Relaxed structures from a DFT study of the recoil ejection of SiH3 from the surface of Si(111), with one H on each top Si atom, then modified (added H: 6.9 per nm²)

They can include metastable forms, forms that only their symmetry keeps from distorting, and reference structures, such as a clean host or a free molecule. Many lattices were held, and may come from another functional. Learned potentials proposed many of the starting structures, and made any amorphous part.

A slab (26 H and 54 Si atoms), relaxed in r2SCAN with the first 27 atoms held:
80
Lattice="11.531 0 0 -5.7655 9.9861 0 0 0 25.6" pbc="T T F"
H 1.922 1.11 2
H 5.765 1.11 2
H 9.609 1.11 2
H 0 4.438 2
H 3.844 4.438 2
H 7.687 4.438 2
H -1.922 7.767 2
H 1.922 7.767 2
H 5.766 7.767 2
Si 1.922 1.11 3.496
Si 5.765 1.11 3.496
Si 9.609 1.11 3.496
Si 0 4.438 3.496
Si 3.844 4.438 3.496
Si 7.687 4.438 3.496
Si -1.922 7.767 3.496
Si 1.922 7.767 3.496
Si 5.766 7.767 3.496
Si 0 0 4.28
Si 3.844 0 4.28
Si 7.687 0 4.28
Si -1.922 3.329 4.28
Si 1.922 3.329 4.28
Si 5.766 3.329 4.28
Si -3.844 6.657 4.28
Si 0 6.657 4.28
Si 3.844 6.657 4.28
Si 3.839 0.002 6.637
Si 7.684 0.004 6.623
Si 1.922 3.329 6.632
Si 5.76 3.346 6.628
Si 9.603 3.287 6.606
Si 0.004 6.646 6.612
Si -3.835 6.661 6.637
Si 3.843 6.667 6.63
Si -5.735 9.958 6.668
Si -1.914 5.504 7.331
Si 0 2.208 7.409
Si 3.85 2.222 7.413
Si 7.667 2.22 7.411
Si 1.925 5.553 7.412
Si 5.767 5.567 7.421
Si -0.003 8.869 7.372
Si 3.828 8.885 7.424
Si -3.793 8.854 7.528
H -0.016 8.869 8.863
Si -1.873 5.541 9.646
Si -0.044 2.261 9.753
Si 3.813 2.254 9.757
Si 7.675 2.314 9.756
Si 1.927 5.546 9.759
Si 5.757 5.624 9.773
Si 3.738 8.93 9.773
H -1.735 6.996 9.936
Si -3.899 8.96 9.933
Si 9.561 1.164 10.536
Si -0.008 4.466 10.511
Si 3.848 4.464 10.505
Si 7.717 4.544 10.491
Si 5.661 7.853 10.54
Si 1.867 1.225 10.583
Si 5.751 1.463 10.786
Si 2.075 7.628 10.786
H 0.737 8.244 10.893
H 0.026 9.979 10.886
Si -2.68 8.142 11.774
H -1.225 8.403 11.824
H 9.569 1.165 12.029
H -0.083 4.508 11.999
H 3.839 4.453 11.998
H 7.756 4.479 11.98
H 5.616 7.804 12.033
H -2.938 6.716 12.08
H 5.751 2.009 12.174
H 2.558 7.374 12.174
Si 1.875 1.59 12.904
H -3.32 8.906 12.88
H 1.599 3.032 13.13
H 3.196 1.278 13.498
H 0.82 0.797 13.581
